Relaxed structures from a DFT study of interstitial H in amorphous In-Zn oxide (In:Zn = 1:5)

They can include metastable forms and reference structures, such as a clean host or a free molecule. Learned potentials proposed many of the starting structures, and made any amorphous part.

A periodic cell (HIn12O78Zn60, charge +1), relaxed in r2SCAN:
151
Lattice="12.2385 0 0 0 12.2385 0 0 0 12.2385" pbc="T T T"
Zn 7.628 3.325 0.028
O 11.383 3.082 0.114
Zn 6.152 6.451 0.076
O 9.334 10.075 0.071
O 2.11 1.687 0.262
Zn 10.22 4.82 0.28
Zn 0.833 6.675 0.412
O 11.988 8.717 0.355
Zn 1.107 0.084 0.632
Zn 6.32 0.178 0.677
Zn 0.956 3.186 0.689
O 1.888 4.942 0.679
In 10.105 1.57 0.869
Zn 4.154 2.051 0.852
O 6.45 2.083 0.887
O 11.403 12.093 1.075
O 9.024 3.625 1.398
O 4.496 0.167 1.528
O 11.409 5.989 1.49
Zn 3.653 10.623 1.585
Zn 0.999 9.341 1.722
O 6.796 10.669 1.736
Zn 10.865 7.901 1.804
O 1.896 7.583 1.926
O 8.943 8.089 1.949
Zn 8.675 10.088 1.885
In 4.012 7.231 1.997
O 6.039 6.256 2.085
O 1.811 11.07 2.129
O 4.25 3.23 2.416
Zn 2.713 4.359 2.424
Zn 7.366 2.043 2.562
Zn 5.676 4.422 2.626
O 9.05 1.062 2.663
O 1.044 3.358 2.698
O 4.322 9.111 2.845
Zn 11.012 11.254 2.797
Zn 11.906 4.761 2.861
Zn 7.666 7.032 2.911
O 11.683 9.372 2.986
Zn 9.044 4.358 3.095
Zn 4.595 0.483 3.431
H 2.612 1.765 3.419
O 3.463 5.835 3.579
In 6.104 10.095 3.628
Zn 1.649 6.803 3.713
O 9.286 10.652 3.682
O 7.138 3.745 3.779
O 6.453 0.886 3.93
Zn 1.386 11.827 3.902
O 11.735 0.532 4.027
O 10.683 3.619 4.006
O 2.799 1.058 4.062
Zn 10.032 1.852 4.119
Zn 0.287 2.327 4.086
O 8.84 5.957 4.144
O 7.144 8.399 4.213
Zn 8.161 12.14 4.43
O 0.234 5.747 4.526
O 4.487 11.063 4.623
Zn 0.133 9.036 4.734
Zn 3.447 9.408 4.748
O 1.919 8.259 4.993
Zn 6.236 2.372 5.098
Zn 10.608 6.083 5.131
In 9.072 9.132 5.162
Zn 4.368 5.125 5.253
O 0.643 10.808 5.39
O 7.125 10.872 5.55
O 4.641 3.235 5.643
O 10.875 8.008 5.556
O 9.427 0.869 5.67
O 1.159 2.635 5.716
In 7.798 4.843 5.697
Zn 3.014 2.336 5.805
Zn 1.011 4.607 5.901
Zn 6.244 7.83 5.89
O 6.033 5.893 6.145
In 11.158 11.942 6.073
O 4.347 8.313 6.26
Zn 5.377 11.607 6.294
O 2.83 5.253 6.478
Zn 2.634 7.192 6.523
O 7.484 2.943 6.556
O 9.55 5.455 6.735
O 7.909 8.379 6.802
O 9.896 10.41 6.811
O 3.179 10.992 7.225
Zn 11.875 7.985 7.255
Zn 1.3 10.865 7.28
O 5.252 0.975 7.36
Zn 8.728 1.558 7.355
O 0.164 0.298 7.649
O 0.12 4.192 7.555
In 7.865 10.485 7.592
Zn 0.623 2.247 7.745
Zn 5.907 2.798 7.738
Zn 9.001 7.085 7.796
O 1.273 7.124 7.893
Zn 3.402 0.492 7.987
O 2.681 2.272 8.005
Zn 10.424 4.266 7.988
Zn 3.306 4.183 8.061
In 4.226 9.345 8.111
O 5.82 10.656 8.15
Zn 5.83 6.125 8.242
O 0.231 9.629 8.251
O 8.058 0.125 8.636
O 9.934 2.486 8.568
O 5.146 4.381 8.586
O 10.554 7.745 8.706
Zn 10.505 9.756 8.758
O 7.625 6.429 8.992
In 0.803 5.456 9.128
O 5.203 7.77 9.204
In 5.918 0.214 9.402
O 8.401 9.592 9.448
Zn 1.157 8.496 9.534
O 6.572 2.216 9.624
Zn 12.224 0.054 9.703
O 2.916 9.239 9.741
O 0.451 1.971 9.834
O 2.433 4.431 9.831
O 11.115 4.972 9.776
Zn 7.077 8.221 9.752
Zn 8.515 2.099 9.936
O 3.744 0.324 9.966
O 10.742 11.128 10.117
In 2.503 2.148 10.389
Zn 11.088 3.063 10.357
Zn 5.573 3.688 10.404
Zn 8.314 5.368 10.389
Zn 10.928 6.886 10.424
O 0.682 6.984 10.677
In 8.699 11.33 10.699
Zn 2.939 10.942 10.818
O 9.066 3.712 10.947
Zn 4.035 8.135 10.902
O 1.077 11.346 11.157
O 6.568 11.483 11.203
O 8.925 0.995 11.526
O 4.077 3.151 11.454
O 6.664 4.862 11.481
Zn 3.251 4.979 11.552
O 9.466 6.504 11.594
O 6.84 8.176 11.744
Zn 11.391 10.425 11.878
O 4.146 6.67 12.144
O 4.085 9.815 12.1
Zn 8.789 8.189 12.181
Zn 6.037 9.865 12.232

A periodic cell (HIn12O78Zn60, charge +1), relaxed in HSE06:
151
Lattice="12.2385 0 0 0 12.2385 0 0 0 12.2385" pbc="T T T"
Zn 7.636 3.332 0.033
O 11.381 3.066 0.111
Zn 6.135 6.446 0.079
O 9.312 10.079 0.072
O 2.104 1.688 0.251
Zn 10.22 4.815 0.278
Zn 0.831 6.667 0.419
O 11.976 8.724 0.351
Zn 1.107 0.076 0.623
Zn 6.305 0.178 0.669
Zn 0.951 3.183 0.697
O 1.888 4.937 0.683
In 10.104 1.566 0.849
Zn 4.14 2.054 0.847
O 6.463 2.077 0.885
O 11.4 12.098 1.074
O 9.029 3.629 1.395
O 4.493 0.166 1.532
O 11.41 5.982 1.494
Zn 3.656 10.617 1.587
Zn 0.988 9.333 1.722
O 6.779 10.66 1.748
Zn 10.86 7.899 1.794
O 1.897 7.581 1.93
O 8.936 8.084 1.942
Zn 8.657 10.076 1.891
In 4.003 7.221 1.998
O 6.032 6.262 2.086
O 1.812 11.063 2.127
O 4.258 3.238 2.398
Zn 2.719 4.353 2.427
O 9.06 1.06 2.633
Zn 7.37 2.025 2.561
Zn 5.692 4.418 2.608
O 1.052 3.358 2.7
O 4.325 9.089 2.846
Zn 11.009 11.261 2.799
Zn 11.911 4.758 2.87
Zn 7.667 7.033 2.923
O 11.677 9.375 2.981
Zn 9.053 4.325 3.108
Zn 4.604 0.474 3.432
H 2.624 1.76 3.437
O 3.462 5.837 3.576
In 6.099 10.076 3.625
Zn 1.654 6.805 3.723
O 9.28 10.649 3.685
O 7.144 3.74 3.771
O 6.46 0.887 3.942
Zn 1.386 11.834 3.897
O 11.744 0.537 4.031
O 10.693 3.586 3.992
O 2.808 1.054 4.075
Zn 10.042 1.814 4.096
Zn 0.284 2.349 4.099
O 8.835 5.936 4.141
O 7.15 8.406 4.221
Zn 8.156 12.133 4.448
O 0.221 5.753 4.531
O 4.502 11.045 4.614
Zn 0.122 9.045 4.729
Zn 3.462 9.38 4.748
O 1.908 8.262 5
Zn 6.238 2.393 5.089
Zn 10.594 6.111 5.131
In 9.062 9.16 5.179
Zn 4.367 5.131 5.27
O 0.628 10.816 5.384
O 4.638 3.241 5.63
O 10.859 8.03 5.561
O 7.129 10.858 5.555
O 9.438 0.862 5.666
O 1.167 2.654 5.717
In 7.801 4.849 5.697
Zn 3.019 2.332 5.815
Zn 1.014 4.619 5.914
Zn 6.25 7.835 5.898
O 6.05 5.899 6.143
In 11.161 11.944 6.077
O 4.346 8.314 6.276
Zn 5.381 11.597 6.292
O 7.486 2.958 6.547
O 2.833 5.265 6.489
Zn 2.619 7.2 6.534
O 9.541 5.46 6.733
O 7.911 8.395 6.807
O 9.889 10.429 6.811
O 3.178 10.988 7.236
Zn 8.734 1.567 7.343
Zn 11.86 7.99 7.27
Zn 1.296 10.863 7.267
O 5.26 0.97 7.352
O 0.16 0.296 7.641
O 0.127 4.197 7.566
In 7.862 10.495 7.599
Zn 0.637 2.248 7.747
Zn 5.916 2.795 7.737
Zn 8.995 7.09 7.798
O 1.255 7.116 7.898
Zn 3.426 0.485 8.005
O 2.692 2.264 7.995
Zn 10.433 4.272 7.984
Zn 3.306 4.179 8.068
In 4.233 9.353 8.115
O 0.232 9.628 8.25
O 5.819 10.661 8.153
Zn 5.838 6.118 8.253
O 8.054 0.129 8.624
O 9.928 2.494 8.559
O 5.147 4.377 8.584
O 10.541 7.76 8.714
Zn 10.505 9.77 8.756
O 7.628 6.431 8.998
In 0.801 5.458 9.136
O 5.201 7.777 9.195
In 5.933 0.216 9.396
O 8.389 9.61 9.445
Zn 1.167 8.492 9.527
O 6.575 2.208 9.617
Zn 12.226 0.049 9.701
Zn 7.075 8.223 9.744
O 2.925 9.235 9.732
O 0.464 1.968 9.831
O 2.421 4.433 9.826
O 11.122 4.975 9.774
Zn 8.52 2.1 9.932
O 3.76 0.331 9.972
O 10.736 11.13 10.123
In 2.503 2.141 10.389
Zn 11.094 3.068 10.352
Zn 5.574 3.676 10.4
Zn 8.309 5.379 10.414
Zn 10.933 6.889 10.42
O 0.684 6.982 10.678
In 8.699 11.329 10.701
Zn 2.945 10.939 10.808
O 9.066 3.712 10.942
Zn 4.048 8.141 10.903
O 1.087 11.351 11.148
O 6.573 11.491 11.197
O 4.067 3.147 11.437
O 8.944 0.988 11.508
O 6.655 4.858 11.483
Zn 3.236 4.971 11.551
O 9.474 6.512 11.595
O 6.826 8.171 11.733
Zn 11.369 10.434 11.89
O 4.092 9.82 12.097
O 4.135 6.672 12.153
Zn 8.769 8.188 12.184
Zn 6.044 9.87 12.228

A periodic cell (HIn12O78Zn60, charge +1), relaxed in r2SCAN:
151
Lattice="12.2385 0 0 0 12.2385 0 0 0 12.2385" pbc="T T T"
Zn 7.627 3.355 0.008
Zn 6.153 6.471 0.047
Zn 6.071 9.868 0.024
O 11.327 3.066 0.143
O 9.344 10.056 0.072
O 2.074 1.669 0.239
Zn 10.211 4.832 0.327
Zn 0.8 6.629 0.436
O 11.993 8.681 0.385
Zn 1.146 0.029 0.695
Zn 6.358 0.201 0.72
Zn 4.112 2.006 0.734
Zn 0.907 3.16 0.693
O 1.887 4.89 0.704
In 10.125 1.508 0.917
O 6.467 2.108 0.863
O 11.434 12.045 1.1
O 8.946 3.721 1.41
O 4.498 0.187 1.487
O 11.413 5.947 1.552
Zn 3.708 10.626 1.571
Zn 1.016 9.301 1.746
O 6.831 10.716 1.731
O 1.904 7.526 1.929
Zn 10.871 7.862 1.854
Zn 8.718 10.114 1.905
O 6.013 6.257 2.049
In 4.001 7.187 1.962
O 8.943 8.108 1.975
O 1.884 10.987 2.17
O 4.261 3.098 2.426
Zn 7.416 2.141 2.538
Zn 2.667 4.204 2.454
Zn 5.583 4.45 2.634
O 9.094 1.202 2.75
O 0.952 3.289 2.7
O 4.382 9.062 2.791
Zn 7.552 7.163 2.911
Zn 11.164 11.244 2.885
Zn 8.899 4.564 3.046
Zn 11.82 4.64 2.95
O 11.698 9.324 3.015
Zn 4.452 1.117 3.228
O 3.517 5.702 3.535
In 6.044 10.32 3.625
Zn 1.651 6.684 3.675
O 9.315 10.684 3.688
O 6.37 0.935 3.817
O 7.052 3.824 3.793
Zn 0.904 1.792 3.879
O 11.648 0.577 4.024
O 10.399 3.907 4.131
Zn 2.138 11.459 4.138
O 2.76 1.037 4.15
Zn 10.257 2.026 4.167
O 8.711 6.132 4.178
O 7.068 8.563 4.191
Zn 8.227 0.007 4.373
O 0.243 5.711 4.53
O 4.259 10.957 4.616
Zn 0.18 8.981 4.75
Zn 3.552 9.127 4.663
O 1.942 8.127 4.968
Zn 6.311 2.38 5.059
Zn 10.578 6.003 5.1
In 9.105 9.112 5.104
Zn 4.375 5.054 5.29
O 0.734 10.772 5.34
O 10.881 7.962 5.545
O 7.026 11.075 5.517
O 9.47 0.935 5.642
Zn 2.908 2.326 5.654
O 1.047 2.565 5.681
O 4.62 3.112 5.674
In 7.802 4.889 5.671
Zn 6.25 7.836 5.833
Zn 0.944 4.505 5.854
In 11.209 11.961 5.981
O 6.011 5.892 6.153
Zn 5.186 11.572 6.231
O 4.345 8.238 6.307
O 7.512 2.958 6.529
O 2.809 5.164 6.462
Zn 2.609 7.102 6.533
H 4.822 1.829 6.715
O 9.52 5.476 6.754
O 7.897 8.434 6.752
O 9.892 10.45 6.752
O 5.18 1.065 7.237
O 3.165 11.011 7.249
Zn 8.808 1.531 7.323
Zn 11.853 7.938 7.252
Zn 1.275 10.819 7.26
In 7.83 10.565 7.504
O 0.156 0.254 7.644
O 0.098 4.158 7.551
Zn 0.584 2.21 7.713
Zn 8.977 7.129 7.764
Zn 6.248 2.976 7.928
O 1.257 7.09 7.899
Zn 3.322 4.119 8.044
Zn 10.403 4.269 7.979
Zn 3.296 0.461 8.067
O 2.646 2.242 8.07
In 4.227 9.357 8.107
O 5.764 10.775 8.097
Zn 5.816 6.176 8.24
O 0.226 9.585 8.236
O 8.011 0.181 8.625
O 9.906 2.493 8.571
O 5.157 4.409 8.604
O 10.524 7.76 8.709
Zn 10.494 9.78 8.689
O 7.624 6.453 8.983
In 0.783 5.424 9.114
O 5.228 7.821 9.208
O 8.364 9.655 9.364
In 5.911 0.197 9.486
Zn 1.153 8.462 9.531
Zn 12.212 0.04 9.715
O 6.543 2.206 9.696
O 2.905 9.235 9.727
O 0.391 1.963 9.833
O 2.429 4.431 9.809
O 11.092 4.971 9.768
Zn 7.112 8.248 9.751
O 3.774 0.318 9.99
Zn 8.532 2.043 9.959
O 10.753 11.088 10.114
In 2.438 2.171 10.375
Zn 11.046 3.069 10.375
Zn 8.338 5.377 10.367
Zn 10.928 6.889 10.414
Zn 5.531 3.729 10.451
O 0.679 6.951 10.686
In 8.72 11.3 10.703
Zn 2.936 10.925 10.835
O 9.044 3.696 10.918
Zn 4.044 8.151 10.892
O 1.086 11.34 11.176
O 6.603 11.484 11.232
O 4.028 3.163 11.435
O 6.669 4.892 11.446
O 8.966 0.959 11.544
Zn 3.194 5.003 11.536
O 9.478 6.492 11.601
O 6.869 8.188 11.739
Zn 11.406 10.394 11.897
O 4.138 6.66 12.104
O 4.125 9.817 12.075
Zn 8.811 8.169 12.219

A periodic cell (HIn12O78Zn60, charge +1), relaxed in HSE06:
151
Lattice="12.2385 0 0 0 12.2385 0 0 0 12.2385" pbc="T T T"
Zn 7.632 3.364 0.006
Zn 6.137 6.46 0.048
Zn 6.08 9.865 0.028
O 9.329 10.053 0.078
O 2.062 1.675 0.223
O 11.312 3.055 0.153
Zn 10.206 4.837 0.342
Zn 0.796 6.626 0.443
O 11.987 8.681 0.387
Zn 1.153 0.019 0.678
Zn 6.346 0.196 0.728
Zn 4.091 2.006 0.721
Zn 0.894 3.16 0.702
O 1.883 4.884 0.704
In 10.133 1.483 0.887
O 6.488 2.098 0.86
O 11.44 12.04 1.097
O 8.921 3.765 1.408
O 4.492 0.19 1.481
O 11.415 5.945 1.562
Zn 3.718 10.617 1.575
Zn 1.013 9.289 1.75
O 6.813 10.705 1.753
O 1.909 7.519 1.936
Zn 10.869 7.864 1.853
Zn 8.699 10.095 1.914
O 6.004 6.261 2.048
In 3.995 7.176 1.964
O 8.937 8.097 1.973
O 1.892 10.977 2.159
O 4.269 3.099 2.406
Zn 2.674 4.202 2.446
Zn 7.437 2.143 2.53
Zn 5.599 4.444 2.619
O 9.121 1.211 2.712
O 0.959 3.291 2.705
O 4.385 9.037 2.795
Zn 7.551 7.161 2.927
Zn 11.167 11.252 2.89
Zn 11.828 4.641 2.967
O 11.697 9.33 3.013
Zn 8.906 4.549 3.069
Zn 4.468 1.126 3.213
O 3.517 5.7 3.532
In 6.037 10.291 3.634
Zn 1.659 6.686 3.69
O 9.31 10.68 3.691
O 6.391 0.949 3.82
O 7.056 3.832 3.792
Zn 0.911 1.802 3.893
O 11.658 0.58 4.035
O 2.771 1.034 4.143
O 10.407 3.896 4.131
Zn 2.136 11.462 4.122
Zn 10.254 2.015 4.154
O 8.703 6.124 4.191
O 7.075 8.563 4.204
Zn 8.22 0 4.379
O 0.236 5.72 4.542
O 4.263 10.937 4.608
Zn 0.172 8.993 4.749
Zn 3.561 9.105 4.671
Zn 6.322 2.404 5.049
O 1.934 8.132 4.977
Zn 10.567 6.024 5.103
In 9.1 9.139 5.125
Zn 4.378 5.061 5.306
O 0.728 10.783 5.334
O 10.867 7.986 5.55
O 7.02 11.058 5.517
O 9.47 0.93 5.633
Zn 2.917 2.323 5.632
O 1.065 2.578 5.688
O 4.621 3.117 5.657
In 7.803 4.897 5.682
Zn 6.258 7.841 5.85
Zn 0.945 4.514 5.869
In 11.209 11.971 5.982
O 6.024 5.899 6.157
Zn 5.183 11.562 6.227
O 4.345 8.243 6.326
O 7.505 2.978 6.531
O 2.813 5.174 6.47
Zn 2.595 7.109 6.544
H 4.813 1.822 6.66
O 9.515 5.48 6.756
O 7.902 8.455 6.76
O 9.884 10.474 6.751
O 5.169 1.075 7.198
Zn 1.276 10.828 7.247
Zn 8.802 1.543 7.308
Zn 11.841 7.941 7.264
O 3.168 11.013 7.262
In 7.826 10.577 7.51
O 0.148 0.255 7.636
O 0.106 4.16 7.564
Zn 0.597 2.211 7.722
Zn 8.975 7.134 7.767
Zn 6.211 2.946 7.911
O 1.24 7.079 7.904
Zn 10.412 4.268 7.976
Zn 3.334 0.464 8.083
O 2.65 2.236 8.099
Zn 3.312 4.12 8.054
In 4.234 9.366 8.112
O 5.761 10.785 8.103
O 0.231 9.586 8.226
Zn 5.825 6.167 8.257
O 8.001 0.184 8.609
O 9.901 2.494 8.557
O 5.153 4.402 8.597
O 10.514 7.779 8.716
Zn 10.5 9.796 8.68
O 7.629 6.456 8.989
In 0.774 5.427 9.124
O 5.228 7.829 9.201
O 8.349 9.674 9.361
In 5.929 0.182 9.504
Zn 1.162 8.459 9.52
Zn 12.211 0.036 9.717
O 6.536 2.187 9.68
Zn 7.111 8.25 9.747
O 2.915 9.229 9.72
O 0.39 1.961 9.842
O 2.413 4.439 9.81
O 11.092 4.974 9.765
Zn 8.53 2.036 9.943
O 3.802 0.316 9.996
O 10.753 11.08 10.122
In 2.431 2.175 10.37
Zn 11.036 3.075 10.377
Zn 5.533 3.708 10.437
Zn 8.336 5.381 10.387
Zn 10.929 6.892 10.409
O 0.677 6.951 10.685
In 8.728 11.286 10.709
Zn 2.947 10.92 10.823
O 9.037 3.684 10.904
Zn 4.059 8.154 10.893
O 1.1 11.341 11.164
O 6.62 11.482 11.242
O 4.018 3.159 11.415
O 6.657 4.886 11.435
O 8.995 0.944 11.516
Zn 3.182 4.998 11.536
O 9.485 6.495 11.601
O 6.858 8.178 11.732
Zn 11.394 10.392 11.907
O 4.128 6.661 12.112
O 4.135 9.819 12.073
Zn 8.792 8.161 12.226

A periodic cell (HIn12O78Zn60, charge -1), relaxed in r2SCAN:
151
Lattice="12.2385 0 0 0 12.2385 0 0 0 12.2385" pbc="T T T"
Zn 7.593 3.38 0.023
Zn 6.154 6.472 0.031
Zn 6.077 9.877 0
O 11.316 3.085 0.143
O 9.35 10.086 0.07
O 2.083 1.691 0.254
Zn 10.208 4.853 0.331
Zn 0.832 6.624 0.444
O 12.024 8.711 0.387
Zn 1.176 0.04 0.692
Zn 6.353 0.188 0.689
Zn 0.905 3.171 0.687
O 1.903 4.893 0.699
Zn 4.148 2.042 0.783
In 10.118 1.516 0.905
O 6.486 2.09 0.869
O 11.453 12.071 1.104
O 8.925 3.788 1.399
O 4.5 0.189 1.455
O 11.434 5.966 1.541
Zn 3.737 10.617 1.56
Zn 1.051 9.315 1.745
O 6.817 10.704 1.748
Zn 10.924 7.887 1.855
Zn 8.7 10.111 1.905
O 6.043 6.265 2.049
In 4.012 7.186 1.966
O 1.906 7.531 1.969
O 9.009 8.105 1.953
O 1.906 11.005 2.162
O 4.278 3.158 2.408
Zn 2.682 4.21 2.457
Zn 7.389 2.13 2.562
O 9.113 1.253 2.743
O 0.952 3.319 2.701
Zn 5.609 4.463 2.657
O 4.396 9.06 2.785
Zn 11.832 4.678 2.945
Zn 7.63 7.125 2.873
Zn 11.197 11.265 2.886
O 11.749 9.338 3.035
Zn 8.88 4.505 3.091
Zn 4.476 0.816 3.312
O 3.513 5.739 3.545
Zn 1.689 6.693 3.742
In 6.072 10.25 3.686
O 9.367 10.736 3.653
O 6.416 0.919 3.825
O 7.048 3.79 3.817
Zn 0.931 1.844 3.909
O 11.684 0.594 4.04
O 2.757 1.095 4.147
O 10.438 3.906 4.126
O 7.258 8.579 4.107
Zn 2.115 11.512 4.135
Zn 10.28 2.026 4.176
O 8.681 6.078 4.211
Zn 8.247 0.022 4.395
O 4.267 11.167 4.411
O 0.24 5.723 4.548
Zn 3.564 9.209 4.647
Zn 0.239 8.976 4.769
Zn 6.22 2.306 5.103
Zn 10.544 5.978 5.098
O 2.021 8.129 5.064
In 9.177 9.165 5.076
Zn 4.333 5.114 5.316
O 0.753 10.778 5.347
O 10.899 7.953 5.488
O 7.091 11.063 5.513
O 9.494 0.962 5.662
Zn 3.019 2.279 5.737
O 1.117 2.526 5.723
O 4.652 3.223 5.711
In 7.727 4.839 5.72
Zn 6.41 7.856 5.766
Zn 0.882 4.448 5.855
O 4.945 9.045 5.968
In 11.231 11.985 6.004
O 5.986 5.978 6.147
Zn 5.175 11.419 6.254
O 2.707 5.11 6.421
O 7.437 2.93 6.567
Zn 2.445 7.038 6.675
O 8.024 8.426 6.727
O 9.934 10.459 6.747
O 9.497 5.434 6.751
Zn 11.728 7.933 7.241
O 3.186 10.958 7.229
O 5.205 0.89 7.307
Zn 8.71 1.538 7.329
Zn 1.305 10.788 7.283
H 3.736 7.383 7.529
In 7.829 10.511 7.507
O 0.04 4.078 7.562
O 0.185 0.224 7.671
Zn 0.612 2.174 7.73
Zn 5.808 2.739 7.695
Zn 8.973 7.084 7.77
O 0.994 6.955 7.91
Zn 3.375 0.464 7.988
Zn 3.26 4.147 8.035
Zn 10.352 4.21 7.974
In 4.24 9.203 8
O 2.652 2.237 8.097
O 0.226 9.541 8.216
O 5.812 10.59 8.215
Zn 5.781 6.16 8.272
O 5.111 4.387 8.543
O 8.048 0.12 8.618
O 9.878 2.447 8.592
O 10.474 7.768 8.748
Zn 10.5 9.787 8.705
O 7.615 6.431 8.976
In 0.71 5.317 9.165
O 5.294 7.803 9.298
In 5.885 0.148 9.371
O 8.42 9.631 9.382
Zn 1.162 8.371 9.48
O 6.496 2.171 9.588
Zn 12.23 0.042 9.735
O 2.895 9.183 9.688
O 2.414 4.417 9.828
O 11.012 4.936 9.781
Zn 7.136 8.261 9.763
O 0.393 1.962 9.865
Zn 8.427 2.057 9.932
O 3.721 0.286 9.972
O 10.768 11.097 10.12
In 2.475 2.118 10.378
Zn 10.978 3.009 10.372
Zn 5.552 3.684 10.35
Zn 8.322 5.359 10.36
Zn 10.916 6.875 10.413
O 0.656 6.906 10.705
In 8.716 11.32 10.673
Zn 2.928 10.878 10.764
O 8.995 3.673 10.92
Zn 4.061 8.146 10.874
O 1.092 11.334 11.191
O 6.6 11.494 11.205
O 4.065 3.144 11.419
O 6.623 4.883 11.415
O 8.993 0.974 11.511
Zn 3.235 4.967 11.543
O 9.462 6.487 11.6
O 6.899 8.19 11.773
Zn 11.416 10.417 11.9
O 4.135 6.657 12.117
O 4.124 9.8 12.062
Zn 8.844 8.191 12.205

A periodic cell (HIn12O78Zn60, charge -1), relaxed in HSE06:
151
Lattice="12.2385 0 0 0 12.2385 0 0 0 12.2385" pbc="T T T"
Zn 6.149 6.454 0.065
O 9.331 10.132 0.067
Zn 7.576 3.572 0.171
O 2.033 1.707 0.262
O 11.225 3.138 0.282
Zn 10.121 5.006 0.405
Zn 0.84 6.629 0.434
O 12.04 8.709 0.381
Zn 6.336 0.216 0.645
Zn 1.22 0.001 0.671
Zn 0.86 3.195 0.72
O 1.895 4.888 0.695
In 10.217 1.373 0.789
Zn 4.059 2.047 0.809
O 6.608 2.098 0.861
O 11.5 11.996 1.099
O 4.511 0.215 1.45
O 8.457 4.778 1.401
O 11.463 5.994 1.556
Zn 3.773 10.607 1.551
Zn 1.062 9.303 1.746
Zn 10.931 7.905 1.844
O 6.782 10.71 1.761
O 9.025 8.14 1.946
Zn 8.665 10.12 1.906
In 3.996 7.167 1.976
O 1.906 7.525 1.98
O 5.988 6.307 2.067
O 1.939 10.989 2.145
O 4.329 3.213 2.357
Zn 2.716 4.229 2.453
O 9.207 1.527 2.57
Zn 7.361 2.05 2.595
Zn 5.715 4.465 2.603
O 0.991 3.335 2.726
Zn 7.709 7.025 2.823
O 4.383 9.041 2.784
Zn 11.862 4.689 2.949
Zn 11.202 11.252 2.906
O 11.757 9.352 3.03
Zn 8.908 4.396 3.134
Zn 4.515 0.719 3.337
O 3.481 5.751 3.57
In 6.068 10.163 3.684
O 9.338 10.784 3.655
O 7.067 3.736 3.831
Zn 1.678 6.689 3.758
O 6.465 0.881 3.884
Zn 0.946 1.849 3.914
O 11.691 0.587 4.042
O 2.778 1.081 4.125
O 10.464 3.879 4.089
O 7.29 8.532 4.072
Zn 2.116 11.509 4.108
Zn 10.287 1.993 4.15
O 8.673 6.056 4.271
O 4.288 11.137 4.399
Zn 8.202 12.204 4.547
O 0.224 5.72 4.575
Zn 3.57 9.164 4.647
Zn 0.232 8.992 4.767
Zn 6.227 2.328 5.111
Zn 10.523 5.992 5.093
O 2 8.132 5.072
In 9.163 9.156 5.055
Zn 4.329 5.102 5.321
O 0.751 10.797 5.33
O 10.889 7.975 5.463
O 7.052 10.971 5.533
O 9.49 0.967 5.661
Zn 3.024 2.266 5.707
O 1.132 2.515 5.729
O 4.643 3.207 5.702
In 7.738 4.834 5.743
Zn 6.431 7.819 5.735
Zn 0.883 4.438 5.876
O 4.946 8.992 5.96
In 11.227 11.981 5.999
O 5.993 5.951 6.151
Zn 5.156 11.383 6.266
O 2.709 5.094 6.435
O 7.443 2.931 6.578
Zn 2.426 7.019 6.669
O 8.031 8.413 6.707
O 9.922 10.466 6.708
O 9.513 5.413 6.759
Zn 11.737 7.905 7.212
O 3.197 10.946 7.229
O 5.208 0.872 7.307
Zn 1.313 10.796 7.256
Zn 8.71 1.531 7.368
H 3.708 7.39 7.545
In 7.809 10.452 7.514
O 0.045 4.051 7.583
O 0.162 0.222 7.666
Zn 0.618 2.162 7.746
Zn 5.82 2.721 7.7
Zn 8.971 7.067 7.757
O 0.979 6.913 7.904
Zn 3.398 0.448 8.019
Zn 3.247 4.115 8.047
Zn 10.362 4.204 7.992
In 4.248 9.176 7.994
O 2.63 2.205 8.14
O 0.252 9.518 8.161
O 5.798 10.566 8.221
Zn 5.791 6.113 8.289
O 5.095 4.346 8.541
O 8.038 0.061 8.575
O 9.81 2.485 8.642
Zn 10.524 9.781 8.645
O 10.48 7.777 8.697
O 7.629 6.396 8.96
In 0.708 5.299 9.176
O 5.292 7.773 9.282
In 5.907 0.128 9.353
Zn 1.191 8.353 9.434
O 8.409 9.595 9.373
O 6.511 2.139 9.588
Zn 12.211 0.044 9.741
O 2.914 9.168 9.679
O 2.397 4.399 9.836
O 11.016 4.939 9.79
Zn 7.136 8.208 9.766
O 0.353 1.966 9.926
O 3.744 0.288 9.986
Zn 8.407 2.135 10.014
O 10.784 11.043 10.093
In 2.451 2.108 10.387
Zn 5.537 3.631 10.352
Zn 8.327 5.381 10.406
Zn 10.951 6.909 10.362
Zn 10.957 3.058 10.453
In 8.727 11.295 10.612
O 0.675 6.906 10.685
Zn 2.947 10.864 10.739
Zn 4.084 8.136 10.874
O 9.005 3.702 11.066
O 1.115 11.341 11.164
O 6.628 11.507 11.191
O 6.568 4.91 11.334
O 9.116 0.932 11.397
O 4.042 3.115 11.418
Zn 3.231 4.955 11.546
O 9.488 6.595 11.516
O 6.881 8.183 11.768
Zn 11.409 10.384 11.879
O 4.145 9.812 12.048
O 4.117 6.655 12.129
Zn 8.822 8.232 12.203
Zn 6.099 9.887 12.225
